Tetragonal Ca2Au10AlGa from first principles

Ca2Au10AlGa was built from CaAu5Ga (I-4m2; itself a constructed crystal) by replacing 50% of the Ga by Al in an ordered pattern.

How was it computed?
r2SCAN: meta-GGA DFT (VASP), gave the structure
HSE06: hybrid DFT (VASP), at the r2SCAN geometry
PBEsol: plane-wave DFT (VASP), relaxed for itself
PET-OMAD-S: machine-learned potential, relaxed for itself

Computing times, on virtual CPUs of a shared Intel Xeon server
Method | k-points | One run
r2SCAN (VASP) | 6×4×4 | not given
r2SCAN (GPAW) | 6×4×4 | 2.6 min on 8 CPUs
PBEsol (VASP) | 6×4×4 | not given
revTPSS (VASP) | 6×4×4 | not given
SCAN+rVV10 (VASP) | 6×4×4 | not given
HSE06 (VASP) | 6×4×4 | not given
PET-OMAD-S | n/a | under 1 s on 1 CPU
One run is the wall time to compute the 14-atom cell from scratch, at fixed geometry with those k-points, plus any analysis of its bands, orbitals and charges, which differs between methods. HSE06 (VASP) takes its exact exchange from every second k-point along each axis.

HSE06 tends to make a metal's bands too wide and its moments too large, so a GGA is often nearer to measurement. The density of states is a broadened average over interpolated bands, and can be 20% or more from the value at the Fermi level itself. The k-mesh alone can make changes of about 3% in the density of states, so its trend here is hardly resolved.

What does the calculation predict?
Method | Formation energy (eV/atom) | Volume per atom (Å³) | Density of states within 0.4 eV of E_F (states/eV per atom)
r2SCAN | −0.482 | 19.05 | 0.32
HSE06 | n/a | n/a | 0.26
PBEsol | −0.464 | 18.56 | 0.35
PET-OMAD-S | −0.457 | 18.42 | n/a

It has no band gap in r2SCAN, and the states at the Fermi level are mainly Au d and Au p. It has none in HSE06 either.

What is known of its stability?
At 0 K, PET-OMAD-S finds it unstable against strain.

Where are the atoms?
Tetragonal, P-4m2 (No. 115), with a = 7.105 Å, c = 5.282 Å
Ca 2g (0, 1/2, 0.249)
Al 1d (0, 0, 1/2)
Ga 1b (1/2, 1/2, 0)
Au 1c (1/2, 1/2, 1/2), 1a (0, 0, 0), 8l (0.301, 0.196, 0.252)